Relaxed structures from a DFT study of interstitial H near the interface of pseudomorphic Al0.25Ga0.75N on GaN(0001)

They can include metastable forms and reference structures, such as a clean host or a free molecule. Learned potentials proposed many of the starting structures, and made any amorphous part.

A periodic cell (Al20Ga140HN160, charge -1), relaxed in HSE06:
321
Lattice="12.7344 0 0 0 11.0283 0 0 0 25.7721" pbc="T T T"
N 0.001 1.845 0.719
N 3.172 1.848 0.689
N 6.368 1.845 0.725
N 9.563 1.848 0.689
N 1.588 4.6 0.718
N 4.776 4.594 0.718
N 7.96 4.594 0.718
N 11.147 4.6 0.718
N 6.368 7.341 0.69
N 0 7.357 0.672
N 3.184 7.357 0.717
N 9.552 7.357 0.717
N 1.594 10.112 0.717
N 4.772 10.11 0.725
N 7.964 10.11 0.725
N 11.141 10.112 0.717
Ga 1.593 0.925 1.339
Ga 4.768 0.927 1.329
Ga 7.967 0.927 1.329
Ga 11.142 0.925 1.339
Ga 0 3.68 1.348
Ga 3.181 3.677 1.339
Ga 6.367 3.678 1.347
Ga 9.554 3.677 1.339
Ga 1.587 6.441 1.334
Ga 4.778 6.434 1.338
Ga 7.957 6.434 1.338
Ga 11.148 6.441 1.334
Ga 0 9.19 1.332
Ga 3.185 9.194 1.347
Ga 6.368 9.184 1.329
Ga 9.55 9.194 1.347
N 1.592 0.922 3.301
N 4.772 0.924 3.296
N 7.962 0.924 3.296
N 11.143 0.922 3.301
N 0 3.68 3.305
N 3.183 3.679 3.301
N 6.367 3.681 3.307
N 9.552 3.679 3.301
N 1.589 6.438 3.296
N 4.775 6.436 3.3
N 7.96 6.436 3.3
N 11.145 6.438 3.296
N 0 9.191 3.296
N 3.182 9.193 3.306
N 6.367 9.19 3.296
N 9.553 9.193 3.306
Ga 0 1.841 3.931
Ga 3.184 1.841 3.93
Ga 6.367 1.84 3.924
Ga 9.551 1.841 3.93
Ga 1.592 4.6 3.929
Ga 4.775 4.599 3.93
Ga 7.96 4.599 3.93
Ga 11.143 4.6 3.929
Ga 0 7.356 3.931
Ga 3.183 7.355 3.929
Ga 6.367 7.355 3.929
Ga 9.552 7.355 3.929
Ga 1.591 10.112 3.929
Ga 4.777 10.113 3.924
Ga 7.958 10.113 3.924
Ga 11.144 10.112 3.929
N 0 1.842 5.89
N 3.183 1.842 5.89
N 6.367 1.841 5.886
N 9.551 1.842 5.89
N 1.592 4.599 5.889
N 4.775 4.598 5.89
N 7.96 4.598 5.89
N 11.143 4.599 5.889
N 0 7.356 5.89
N 3.183 7.355 5.889
N 6.367 7.355 5.889
N 9.552 7.355 5.889
N 1.591 10.113 5.889
N 4.776 10.113 5.886
N 7.959 10.113 5.886
N 11.144 10.113 5.889
Ga 1.592 0.922 6.521
Ga 4.776 0.922 6.519
Ga 7.958 0.922 6.519
Ga 11.143 0.922 6.521
Ga 0 3.68 6.522
Ga 3.183 3.68 6.521
Ga 6.367 3.679 6.521
Ga 9.551 3.68 6.521
Ga 1.592 6.437 6.522
Ga 4.775 6.437 6.521
Ga 7.959 6.437 6.521
Ga 11.143 6.437 6.522
Ga 0 9.194 6.522
Ga 3.184 9.194 6.52
Ga 6.367 9.194 6.518
Ga 9.55 9.194 6.52
N 1.591 0.922 8.478
N 4.775 0.923 8.476
N 7.959 0.923 8.476
N 11.143 0.922 8.478
N 0 3.68 8.481
N 3.183 3.68 8.478
N 6.367 3.68 8.48
N 9.551 3.68 8.478
N 1.592 6.436 8.478
N 4.775 6.437 8.477
N 7.959 6.437 8.477
N 11.143 6.436 8.478
N 0 9.194 8.478
N 3.183 9.194 8.479
N 6.367 9.194 8.476
N 9.551 9.194 8.479
Ga 0 1.84 9.114
Ga 3.184 1.841 9.111
Ga 6.367 1.84 9.113
Ga 9.551 1.841 9.111
Ga 1.593 4.599 9.115
Ga 4.774 4.599 9.113
Ga 7.96 4.599 9.113
Ga 11.142 4.599 9.115
Ga 0 7.355 9.112
Ga 3.183 7.354 9.114
Ga 6.367 7.356 9.11
Ga 9.551 7.354 9.114
Ga 1.591 10.113 9.114
Ga 4.777 10.113 9.113
Ga 7.958 10.114 9.113
Ga 11.144 10.113 9.114
N 0 1.839 11.07
N 3.183 1.842 11.063
N 6.367 1.839 11.069
N 9.551 1.842 11.063
N 1.594 4.6 11.07
N 4.773 4.6 11.068
N 7.962 4.6 11.068
N 11.141 4.6 11.07
N 0 7.355 11.065
N 3.183 7.353 11.069
N 6.367 7.356 11.062
N 9.552 7.353 11.069
N 1.589 10.114 11.069
N 4.777 10.114 11.068
N 7.957 10.114 11.068
N 11.145 10.114 11.069
Ga 1.593 0.924 11.71
Ga 4.773 0.924 11.708
Ga 7.961 0.924 11.708
Ga 11.141 0.924 11.71
Ga 0 3.679 11.701
Ga 3.183 3.678 11.71
Ga 6.367 3.681 11.698
Ga 9.551 3.678 11.71
Ga 1.589 6.437 11.711
Ga 4.777 6.438 11.708
Ga 7.957 6.438 11.708
Ga 11.145 6.437 11.711
Ga 0 9.191 11.71
Ga 3.183 9.194 11.697
Ga 6.367 9.191 11.707
Ga 9.551 9.194 11.697
N 0 3.679 13.647
N 6.367 3.682 13.642
N 3.182 9.193 13.642
N 9.552 9.193 13.642
N 1.621 0.941 13.666
N 4.744 0.941 13.664
N 7.99 0.941 13.664
N 11.113 0.941 13.666
N 3.183 3.645 13.666
N 9.552 3.645 13.666
N 1.561 6.452 13.668
N 4.805 6.455 13.663
N 7.929 6.454 13.663
N 11.174 6.452 13.668
N 0 9.157 13.666
N 6.367 9.159 13.663
Ga 0 1.843 14.294
Al 3.183 1.842 14.273
Ga 6.367 1.845 14.285
Al 9.552 1.842 14.273
Ga 1.59 4.596 14.293
Ga 4.775 4.599 14.288
Ga 7.959 4.599 14.288
Ga 11.144 4.596 14.293
Al 0 7.355 14.276
Ga 3.184 7.356 14.287
Al 6.367 7.355 14.271
Ga 9.551 7.356 14.287
Ga 1.592 10.113 14.287
Ga 4.773 10.112 14.284
Ga 7.961 10.112 14.284
Ga 11.142 10.113 14.287
N 3.181 1.843 16.162
N 9.554 1.843 16.162
N 0 1.875 16.246
N 6.367 1.881 16.233
N 1.562 4.578 16.245
N 4.802 4.585 16.237
N 7.933 4.585 16.237
N 11.173 4.578 16.245
N 0 7.354 16.167
N 3.182 7.386 16.236
N 6.367 7.354 16.159
N 9.552 7.386 16.236
N 1.619 10.098 16.236
N 4.742 10.094 16.232
N 7.992 10.094 16.232
N 11.116 10.098 16.236
Ga 4.768 0.928 16.843
Ga 7.967 0.928 16.843
Al 6.367 3.688 16.836
Al 3.178 9.191 16.834
Ga 6.367 9.185 16.842
Al 9.556 9.191 16.834
Ga 1.602 0.927 16.858
Ga 11.133 0.927 16.858
Al 0 3.677 16.852
Ga 3.186 3.669 16.858
Ga 9.549 3.669 16.858
Ga 1.585 6.438 16.854
Ga 4.785 6.445 16.855
Ga 7.95 6.444 16.855
Ga 11.15 6.438 16.854
Ga 0 9.185 16.852
N 0 3.674 18.74
N 6.367 3.703 18.713
N 3.167 9.184 18.711
N 9.568 9.184 18.712
N 1.629 0.941 18.811
N 4.745 0.942 18.784
N 7.99 0.942 18.784
N 11.106 0.941 18.811
N 3.188 3.639 18.811
N 9.546 3.639 18.811
N 1.558 6.448 18.806
N 11.177 6.448 18.806
N 4.81 6.466 18.807
N 7.925 6.465 18.807
N 0 9.151 18.804
N 6.367 9.16 18.783
Ga 0 1.843 19.423
Al 3.2 1.833 19.433
Al 9.536 1.833 19.433
Ga 6.367 1.868 19.39
Ga 1.588 4.587 19.42
Ga 4.786 4.603 19.418
Ga 7.949 4.603 19.418
Ga 11.147 4.587 19.419
Al 0 7.35 19.414
Ga 3.182 7.365 19.414
Al 6.368 7.377 19.431
Ga 9.553 7.365 19.414
Ga 1.6 10.105 19.414
Ga 4.756 10.102 19.389
Ga 7.979 10.102 19.389
Ga 11.135 10.105 19.414
N 3.216 1.824 21.318
N 9.52 1.824 21.318
N 6.367 1.971 21.302
N 0.001 7.346 21.302
N 6.368 7.4 21.317
N 4.668 10.052 21.3
N 8.067 10.052 21.301
N 0.001 1.87 21.377
N 1.561 4.566 21.375
N 4.802 4.608 21.373
N 7.933 4.608 21.373
N 11.174 4.566 21.375
N 3.168 7.382 21.37
N 9.568 7.382 21.37
N 1.609 10.09 21.369
N 11.126 10.09 21.369
Ga 1.621 0.926 21.973
Ga 4.875 0.867 22.007
Ga 7.86 0.868 22.007
Ga 11.114 0.926 21.973
Al 0 3.668 21.977
Ga 3.2 3.653 21.973
Al 6.367 3.709 21.962
Ga 9.535 3.653 21.973
Ga 1.584 6.427 21.974
Ga 11.151 6.427 21.974
Ga 4.793 6.47 21.974
Ga 7.943 6.47 21.974
Ga 0 9.181 21.975
Al 3.166 9.184 21.962
Al 9.569 9.184 21.962
Ga 6.367 9.311 22.007
H 6.368 0.006 22.632
N 1.62 0.942 23.937
N 11.115 0.942 23.937
N 3.176 3.645 23.937
N 9.559 3.645 23.937
N 0 3.68 23.874
N 6.367 3.677 23.866
N 4.806 6.449 23.939
N 7.929 6.449 23.939
N 1.556 6.458 23.935
N 11.179 6.458 23.935
N 0 9.154 23.936
N 3.185 9.194 23.866
N 9.55 9.194 23.866
N 4.703 0.964 23.988
N 8.032 0.964 23.988
N 6.367 9.11 23.988
Ga 0.001 1.843 24.53
Ga 6.368 1.833 24.53
Ga 1.587 4.599 24.53
Ga 4.779 4.589 24.527
Ga 7.957 4.589 24.527
Ga 11.148 4.6 24.53
Al 0.001 7.357 24.54
Ga 3.188 7.363 24.528
Ga 9.548 7.363 24.528
Ga 1.601 10.111 24.528
Ga 4.783 10.117 24.53
Ga 7.952 10.117 24.53
Ga 11.135 10.111 24.528
Al 3.166 1.851 24.555
Al 9.569 1.851 24.555
Al 6.368 7.334 24.556

A periodic cell (Al40Ga280HN320, charge +1), relaxed in HSE06:
641
Lattice="12.7344 11.0283 0 -12.7344 11.0283 0 0 0 25.7721" pbc="T T T"
N -0.001 1.841 0.711
N -4.778 4.596 0.712
N -1.59 4.595 0.711
N 1.59 4.594 0.712
N 4.778 4.594 0.713
N -6.368 7.355 0.669
N -3.184 7.356 0.713
N -0.001 7.353 0.668
N 3.183 7.355 0.712
N 6.367 7.352 0.668
N -11.14 10.109 0.712
N -7.959 10.11 0.718
N -1.596 10.11 0.719
N 1.592 10.109 0.713
N 4.773 10.108 0.711
N 7.96 10.108 0.711
N 11.14 10.108 0.711
N -9.55 12.866 0.669
N -3.171 12.875 0.718
N 0.001 12.868 0.715
N 3.184 12.867 0.667
N 6.367 12.869 0.711
N 9.55 12.867 0.667
N -4.777 15.62 0.719
N -1.59 15.624 0.715
N 1.589 15.623 0.713
N 4.777 15.623 0.712
N -3.184 18.382 0.713
N 0 18.382 0.668
N 3.183 18.384 0.712
N -4.774 10.1 0.751
N -6.376 12.874 0.751
Ga -3.184 3.671 1.337
Ga 3.183 3.671 1.34
Ga -4.781 6.436 1.34
Ga -1.587 6.435 1.339
Ga 1.587 6.436 1.338
Ga 4.779 6.438 1.339
Ga 0.002 9.184 1.341
Ga 6.367 9.186 1.337
Ga -11.141 11.95 1.339
Ga 1.6 11.95 1.34
Ga 4.771 11.95 1.337
Ga 7.963 11.951 1.336
Ga 11.136 11.951 1.336
Ga 3.184 14.699 1.338
Ga 6.367 14.704 1.35
Ga -4.781 17.467 1.341
Ga -1.586 17.468 1.34
Ga 1.586 17.465 1.338
Ga 4.778 17.463 1.339
Ga -0.001 20.214 1.337
Ga -0.001 3.676 1.35
Ga -9.553 9.19 1.354
Ga -6.375 9.179 1.36
Ga -3.177 9.184 1.373
Ga 3.184 9.191 1.351
Ga 9.55 9.192 1.35
Ga -7.974 11.948 1.36
Ga -1.584 11.947 1.364
Ga -4.77 11.951 1.365
Ga -6.37 14.715 1.373
Ga -3.181 14.713 1.364
Ga 0.001 14.706 1.355
N -3.184 3.675 3.293
N -0.001 3.676 3.301
N 3.183 3.674 3.296
N -4.778 6.435 3.296
N -1.591 6.434 3.295
N 1.589 6.435 3.294
N 4.776 6.435 3.295
N -9.552 9.191 3.304
N -6.37 9.187 3.309
N -3.181 9.189 3.317
N 0 9.188 3.297
N 3.183 9.191 3.301
N 6.366 9.188 3.293
N 9.55 9.191 3.301
N -11.141 11.949 3.295
N -7.964 11.947 3.309
N -4.774 11.949 3.312
N -1.59 11.947 3.312
N 1.594 11.949 3.296
N 4.773 11.949 3.293
N 7.96 11.949 3.292
N 11.14 11.949 3.292
N -6.368 14.708 3.317
N -3.184 14.707 3.312
N -0.001 14.705 3.305
N 3.183 14.703 3.294
N 6.367 14.705 3.301
N -4.778 17.463 3.296
N -1.59 17.464 3.296
N 1.59 17.463 3.294
N 4.777 17.463 3.295
N 0 20.217 3.293
Ga -0.002 1.837 3.932
Ga -4.775 4.595 3.932
Ga -1.593 4.595 3.932
Ga 1.591 4.596 3.933
Ga 4.771 4.599 3.939
Ga -6.368 7.349 3.942
Ga -3.184 7.348 3.939
Ga 0 7.352 3.937
Ga 3.182 7.352 3.932
Ga 6.366 7.354 3.937
Ga -11.145 10.111 3.933
Ga -7.962 10.108 3.944
Ga -4.777 10.108 3.945
Ga -1.588 10.108 3.946
Ga 1.591 10.11 3.934
Ga 4.776 10.111 3.931
Ga 7.957 10.111 3.931
Ga 11.143 10.111 3.931
Ga -9.555 12.868 3.942
Ga -6.37 12.867 3.945
Ga -3.182 12.868 3.948
Ga 0.004 12.867 3.941
Ga 3.185 12.867 3.935
Ga 6.367 12.865 3.93
Ga 9.55 12.867 3.934
Ga -4.776 15.629 3.946
Ga -1.59 15.628 3.941
Ga 1.593 15.625 3.933
Ga 4.774 15.623 3.932
Ga -3.184 18.381 3.934
Ga 0 18.382 3.936
Ga 3.183 18.379 3.934
N -0.001 1.838 5.887
N -4.776 4.595 5.888
N -1.593 4.595 5.887
N 1.591 4.596 5.888
N 4.773 4.596 5.893
N -6.368 7.351 5.895
N -3.184 7.351 5.893
N -0.001 7.352 5.891
N 3.183 7.352 5.888
N 6.366 7.353 5.891
N -11.144 10.11 5.889
N -7.96 10.109 5.897
N -4.776 10.109 5.898
N -1.591 10.109 5.898
N 1.591 10.11 5.889
N 4.775 10.11 5.887
N 7.958 10.11 5.886
N 11.142 10.11 5.887
N -9.552 12.867 5.895
N -6.369 12.867 5.898
N -3.184 12.867 5.9
N 0.001 12.867 5.895
N 3.183 12.867 5.889
N 6.367 12.866 5.886
N 9.55 12.867 5.888
N -4.776 15.625 5.898
N -1.592 15.625 5.895
N 1.592 15.624 5.889
N 4.774 15.624 5.888
N -3.184 18.381 5.889
N -0.001 18.381 5.89
N 3.183 18.38 5.889
Ga -3.184 3.676 6.523
Ga -0.001 3.676 6.524
Ga 3.181 3.678 6.528
Ga -4.776 6.431 6.528
Ga -1.592 6.432 6.526
Ga 1.592 6.433 6.524
Ga 4.774 6.435 6.527
Ga -9.553 9.19 6.528
Ga -6.369 9.19 6.531
Ga -3.184 9.189 6.531
Ga 0.001 9.19 6.529
Ga 3.184 9.191 6.524
Ga 6.367 9.192 6.524
Ga 9.55 9.192 6.523
Ga -11.145 11.947 6.526
Ga -7.961 11.948 6.531
Ga -4.776 11.947 6.533
Ga -1.591 11.948 6.532
Ga 1.593 11.947 6.527
Ga 4.776 11.947 6.523
Ga 7.958 11.947 6.523
Ga 11.141 11.947 6.523
Ga -6.369 14.706 6.531
Ga -3.183 14.707 6.532
Ga 0.001 14.706 6.529
Ga 3.183 14.705 6.524
Ga 6.366 14.704 6.523
Ga -4.776 17.464 6.529
Ga -1.593 17.463 6.527
Ga 1.591 17.462 6.525
Ga 4.774 17.46 6.526
Ga -0.002 20.22 6.524
N -3.185 3.676 8.479
N -0.001 3.676 8.481
N 3.182 3.677 8.483
N -4.776 6.433 8.483
N -1.593 6.433 8.481
N 1.591 6.433 8.479
N 4.774 6.434 8.481
N -9.552 9.19 8.485
N -6.368 9.191 8.486
N -3.185 9.19 8.489
N -0.001 9.191 8.483
N 3.183 9.191 8.482
N 6.366 9.191 8.479
N 9.55 9.191 8.481
N -11.144 11.947 8.481
N -7.96 11.947 8.486
N -4.777 11.947 8.488
N -1.592 11.947 8.486
N 1.591 11.947 8.482
N 4.775 11.947 8.479
N 7.958 11.947 8.478
N 11.141 11.947 8.478
N -6.368 14.705 8.489
N -3.185 14.705 8.486
N -0.001 14.705 8.486
N 3.183 14.705 8.479
N 6.366 14.704 8.481
N -4.776 17.462 8.483
N -1.593 17.462 8.482
N 1.591 17.462 8.48
N 4.774 17.461 8.481
N -0.002 20.219 8.479
Ga -0.002 1.837 9.115
Ga -4.775 4.594 9.115
Ga -1.594 4.595 9.115
Ga 1.591 4.596 9.116
Ga 4.773 4.597 9.118
Ga -3.184 7.35 9.118
Ga -6.369 7.351 9.116
Ga -0.001 7.351 9.114
Ga 3.182 7.352 9.116
Ga 6.366 7.354 9.114
Ga -11.146 10.11 9.116
Ga -7.96 10.11 9.12
Ga -4.778 10.11 9.121
Ga -1.591 10.11 9.12
Ga 1.591 10.11 9.116
Ga 4.776 10.111 9.115
Ga 7.957 10.111 9.115
Ga 11.142 10.111 9.115
Ga -9.553 12.867 9.116
Ga -6.368 12.865 9.121
Ga -3.184 12.867 9.119
Ga 0 12.865 9.119
Ga 3.184 12.867 9.113
Ga 6.366 12.865 9.114
Ga 9.549 12.866 9.112
Ga -4.775 15.625 9.12
Ga -1.593 15.625 9.119
Ga 1.593 15.625 9.116
Ga 4.774 15.623 9.115
Ga -3.184 18.381 9.116
Ga -0.001 18.381 9.113
Ga 3.182 18.378 9.116
N -0.002 1.836 11.072
N -4.774 4.595 11.072
N -1.596 4.596 11.072
N 1.592 4.597 11.073
N 4.772 4.597 11.076
N -3.185 7.349 11.076
N -6.369 7.352 11.071
N -0.001 7.352 11.068
N 3.182 7.35 11.073
N 6.366 7.354 11.068
N -11.147 10.111 11.073
N -7.958 10.111 11.079
N -4.779 10.111 11.08
N -1.591 10.111 11.079
N 1.589 10.111 11.073
N 4.777 10.111 11.072
N 7.955 10.111 11.072
N 11.143 10.111 11.072
N -9.552 12.866 11.071
N -6.368 12.863 11.08
N -3.185 12.866 11.075
N -0.001 12.863 11.076
N 3.183 12.866 11.067
N 6.366 12.863 11.072
N 9.549 12.866 11.066
N -4.774 15.625 11.079
N -1.596 15.625 11.076
N 1.594 15.625 11.073
N 4.772 15.624 11.072
N -3.185 18.379 11.073
N -0.001 18.381 11.068
N 3.182 18.377 11.073
Ga -3.185 3.673 11.709
Ga -0.002 3.676 11.697
Ga 3.18 3.675 11.708
Ga -4.779 6.431 11.708
Ga -1.59 6.433 11.708
Ga 1.589 6.434 11.709
Ga 4.776 6.437 11.708
Ga -9.555 9.189 11.696
Ga -6.368 9.187 11.711
Ga -3.185 9.189 11.701
Ga 0.001 9.187 11.708
Ga 3.184 9.191 11.697
Ga 6.366 9.19 11.709
Ga 9.549 9.192 11.697
Ga -11.144 11.948 11.708
Ga -7.963 11.949 11.711
Ga -4.775 11.949 11.715
Ga -1.594 11.949 11.713
Ga 1.595 11.948 11.708
Ga 4.773 11.948 11.709
Ga 7.96 11.949 11.709
Ga 11.138 11.948 11.708
Ga -6.369 14.705 11.701
Ga -3.184 14.702 11.713
Ga 0.001 14.705 11.697
Ga 3.183 14.702 11.709
Ga 6.366 14.703 11.697
Ga -4.779 17.466 11.708
Ga -1.591 17.465 11.709
Ga 1.588 17.462 11.709
Ga 4.775 17.461 11.708
Ga -0.003 20.217 11.709
N -0.002 3.676 13.646
N -9.556 9.188 13.645
N 3.183 9.191 13.647
N 9.549 9.192 13.647
N 0.001 14.706 13.645
N 6.366 14.703 13.646
N -3.185 3.64 13.67
N 3.18 3.643 13.669
N -4.807 6.447 13.669
N -1.562 6.449 13.67
N 1.561 6.451 13.671
N 4.804 6.453 13.67
N -6.367 9.155 13.677
N -3.187 9.189 13.654
N 0.001 9.154 13.669
N 6.366 9.157 13.67
N -11.116 11.964 13.669
N -7.99 11.966 13.677
N -4.747 11.964 13.683
N -1.624 11.966 13.678
N 1.622 11.964 13.67
N 4.745 11.965 13.67
N 7.988 11.965 13.67
N 11.11 11.965 13.67
N -6.37 14.703 13.654
N -3.184 14.668 13.678
N 3.182 14.669 13.67
N -4.807 17.482 13.669
N -1.563 17.481 13.67
N 1.559 17.479 13.671
N 4.802 17.477 13.669
N -0.003 20.184 13.67
Ga -0.004 1.84 14.284
Ga -4.779 4.591 14.284
Ga -1.592 4.592 14.284
Ga 1.586 4.595 14.284
Ga 4.77 4.599 14.279
Al -6.369 7.345 14.266
Ga -3.185 7.347 14.279
Al -0.001 7.351 14.27
Ga 3.181 7.356 14.284
Al 6.365 7.355 14.271
Ga -11.145 10.108 14.284
Ga -7.967 10.105 14.276
Ga -4.775 10.108 14.289
Ga -1.59 10.106 14.277
Ga 1.594 10.108 14.284
Ga 4.773 10.109 14.285
Ga 7.959 10.11 14.285
Ga 11.139 10.109 14.285
Al -9.558 12.869 14.266
Ga -6.369 12.868 14.289
Al -3.185 12.866 14.278
Ga 0.004 12.871 14.28
Al 3.184 12.866 14.271
Ga 6.366 12.867 14.285
Al 9.549 12.865 14.271
Ga -4.778 15.629 14.277
Ga -1.587 15.626 14.28
Ga 1.591 15.623 14.285
Ga 4.776 15.62 14.284
Ga -3.185 18.385 14.284
Al -0.001 18.382 14.271
Ga 3.181 18.38 14.284
N -0.005 1.873 16.242
N -4.807 4.575 16.243
N -1.563 4.575 16.242
N 1.558 4.578 16.243
N 4.797 4.583 16.237
N -6.37 7.343 16.162
N -3.185 7.379 16.236
N -0.001 7.35 16.167
N 3.18 7.389 16.242
N 6.365 7.355 16.167
N -11.116 10.092 16.242
N -7.999 10.087 16.234
N -1.617 10.088 16.235
N 1.622 10.092 16.242
N 4.744 10.092 16.243
N 7.988 10.092 16.243
N 11.11 10.092 16.243
N -9.561 12.87 16.162
N -3.189 12.864 16.189
N 0.005 12.904 16.238
N 3.184 12.866 16.167
N 6.366 12.9 16.243
N 9.548 12.866 16.168
N -4.807 15.614 16.235
N -1.557 15.61 16.238
N 1.562 15.606 16.243
N 4.804 15.603 16.242
N -3.184 18.418 16.243
N 0 18.382 16.167
N 3.181 18.413 16.242
N -4.748 10.093 16.265
N -6.368 12.9 16.265
Ga -3.185 3.665 16.845
Al -0.003 3.675 16.84
Ga 3.178 3.671 16.842
Ga -4.784 6.431 16.842
Ga -1.583 6.432 16.842
Ga 1.584 6.437 16.844
Ga 4.779 6.443 16.842
Al -9.56 9.186 16.838
Ga -6.386 9.167 16.82
Al -3.17 9.177 16.819
Ga 0.005 9.178 16.842
Al 3.184 9.192 16.841
Ga 6.366 9.185 16.845
Al 9.549 9.193 16.841
Ga -7.989 11.943 16.82
Ga -1.582 11.944 16.824
Ga -11.145 11.951 16.842
Ga -4.771 11.951 16.848
Ga 1.603 11.951 16.843
Ga 4.769 11.951 16.846
Ga 7.964 11.951 16.846
Ga 11.131 11.951 16.845
Al -6.372 14.724 16.819
Ga -3.182 14.716 16.824
Al 0.002 14.706 16.839
Ga 3.183 14.694 16.845
Al 6.366 14.702 16.841
Ga -4.784 17.474 16.842
Ga -1.584 17.471 16.843
Ga 1.582 17.465 16.844
Ga 4.777 17.459 16.842
Ga -0.004 20.211 16.845
N -0.001 3.674 18.734
N -9.557 9.187 18.733
N -3.16 9.168 18.711
N 3.183 9.192 18.735
N 9.549 9.192 18.735
N -6.375 14.738 18.711
N -0.001 14.705 18.735
N 6.365 14.703 18.735
N -3.185 3.638 18.804
N 3.182 3.639 18.802
N -1.555 6.445 18.802
N -4.809 6.45 18.802
N 1.559 6.452 18.803
N 4.804 6.46 18.802
N -6.394 9.13 18.779
N 0.002 9.151 18.802
N 6.366 9.155 18.804
N -11.121 11.964 18.802
N -8.025 11.956 18.779
N -1.599 11.958 18.78
N 1.629 11.965 18.802
N 4.743 11.966 18.804
N 7.99 11.966 18.804
N 11.106 11.966 18.804
N -3.179 14.694 18.78
N 3.181 14.664 18.804
N -4.809 17.485 18.802
N -1.559 17.487 18.802
N 1.556 17.48 18.803
N 4.8 17.472 18.802
N -0.003 20.182 18.803
N -4.747 11.964 18.898
Ga -4.771 9.998 19.315
Ga -6.462 12.927 19.315
Al -3.107 12.911 19.331
Ga -0.008 1.845 19.408
Ga -4.784 4.586 19.407
Ga -1.585 4.585 19.408
Ga 1.58 4.593 19.407
Ga 4.767 4.611 19.407
Al -6.378 7.331 19.404
Ga -3.176 7.338 19.407
Al 0.001 7.349 19.406
Ga 3.18 7.365 19.408
Al 6.365 7.358 19.406
Ga -11.143 10.105 19.407
Ga -7.98 10.098 19.4
Ga -1.589 10.102 19.402
Ga 1.601 10.105 19.407
Ga 4.769 10.107 19.408
Ga 7.964 10.107 19.408
Ga 11.133 10.106 19.408
Al -9.575 12.868 19.404
Ga 0.017 12.876 19.407
Al 3.187 12.865 19.407
Ga 6.367 12.873 19.408
Al 9.548 12.865 19.407
Ga -4.781 15.632 19.402
Ga -1.575 15.635 19.407
Ga 1.587 15.62 19.408
Ga 4.779 15.613 19.408
Ga -3.184 18.393 19.407
Al 0 18.384 19.407
Ga 3.179 18.384 19.407
Ga -4.785 11.943 21.224
N -3.149 12.887 21.241
N -6.369 7.354 21.295
N -0.002 7.353 21.297
N 6.366 7.351 21.297
N -4.747 10.055 21.307
N -9.551 12.865 21.295
N -6.401 12.92 21.307
N 3.182 12.866 21.297
N 9.549 12.866 21.297
N -0.001 18.38 21.297
N -0.002 1.875 21.366
N -4.809 4.577 21.366
N -1.561 4.577 21.366
N 1.558 4.577 21.366
N 4.808 4.576 21.365
N -3.185 7.391 21.365
N 3.182 7.39 21.366
N -11.111 10.091 21.366
N -7.989 10.093 21.36
N -1.63 10.095 21.362
N 1.621 10.091 21.367
N 4.741 10.09 21.367
N 7.99 10.09 21.367
N 11.109 10.09 21.367
N -0.004 12.902 21.367
N 6.366 12.904 21.367
N -4.808 15.599 21.362
N -1.564 15.603 21.367
N 1.557 15.604 21.366
N 4.806 15.604 21.366
N -3.185 18.416 21.366
N 3.183 18.418 21.366
Ga -3.185 3.666 21.971
Al -0.002 3.676 21.972
Ga 3.18 3.669 21.971
Ga -4.784 6.435 21.971
Ga -1.584 6.435 21.971
Ga 1.583 6.438 21.971
Ga 4.781 6.441 21.971
Al -9.556 9.188 21.971
Ga -6.379 9.176 21.971
Al -3.178 9.188 21.97
Ga 0.001 9.18 21.971
Al 3.183 9.191 21.973
Ga 6.366 9.183 21.971
Al 9.549 9.191 21.972
Ga -7.978 11.945 21.971
Ga -1.594 11.946 21.976
Ga -11.141 11.951 21.971
Ga 1.601 11.951 21.972
Ga 4.768 11.951 21.971
Ga 7.965 11.951 21.971
Ga 11.132 11.951 21.971
Al -6.367 14.712 21.97
Ga -3.186 14.705 21.976
Al 0 14.705 21.973
Ga 3.182 14.695 21.972
Al 6.366 14.703 21.972
Ga -4.784 17.469 21.971
Ga -1.585 17.469 21.972
Ga 1.582 17.466 21.971
Ga 4.779 17.462 21.971
Ga -0.002 20.21 21.971
H -4.712 11.986 23.166
N -3.185 3.637 23.927
N 3.184 3.636 23.928
N -0.001 3.677 23.865
N -4.811 6.455 23.927
N -1.558 6.454 23.927
N 1.556 6.454 23.927
N 4.809 6.453 23.927
N 6.367 9.149 23.927
N -9.547 9.193 23.865
N -6.364 9.154 23.926
N -3.191 9.196 23.864
N -0.006 9.154 23.928
N 3.181 9.191 23.865
N 9.55 9.189 23.865
N -11.109 11.967 23.927
N -7.99 11.97 23.926
N -1.632 11.972 23.931
N 1.626 11.967 23.928
N 4.741 11.967 23.927
N 7.992 11.967 23.927
N 11.107 11.967 23.927
N -6.367 14.696 23.864
N -3.183 14.659 23.931
N -0.001 14.705 23.867
N 3.182 14.665 23.928
N 6.366 14.705 23.865
N -4.811 17.476 23.928
N -1.558 17.482 23.928
N 1.557 17.482 23.928
N 4.808 17.482 23.927
N 0 20.18 23.927
N -4.737 11.97 24.171
Ga -0.003 1.843 24.532
Ga -4.781 4.591 24.532
Ga -1.588 4.591 24.532
Ga 1.585 4.594 24.532
Ga 4.775 4.599 24.534
Al -6.371 7.346 24.543
Ga -3.182 7.351 24.533
Al -0.001 7.353 24.542
Ga 3.182 7.359 24.532
Al 6.367 7.353 24.542
Ga -11.14 10.107 24.532
Ga -7.966 10.106 24.541
Ga -1.597 10.107 24.541
Ga 1.596 10.107 24.533
Ga 4.771 10.107 24.532
Ga 7.962 10.107 24.531
Ga 11.137 10.107 24.532
Al -9.559 12.868 24.543
Ga 0.009 12.874 24.536
Al 3.185 12.866 24.541
Ga 6.367 12.871 24.531
Al 9.549 12.866 24.54
Ga -4.78 15.621 24.541
Ga -1.582 15.629 24.536
Ga 1.589 15.622 24.533
Ga 4.779 15.619 24.532
Ga -3.185 18.387 24.533
Al 0 18.383 24.541
Ga 3.182 18.386 24.533
Ga -4.772 10.049 24.593
Ga -6.419 12.901 24.594
Al -3.128 12.899 24.619
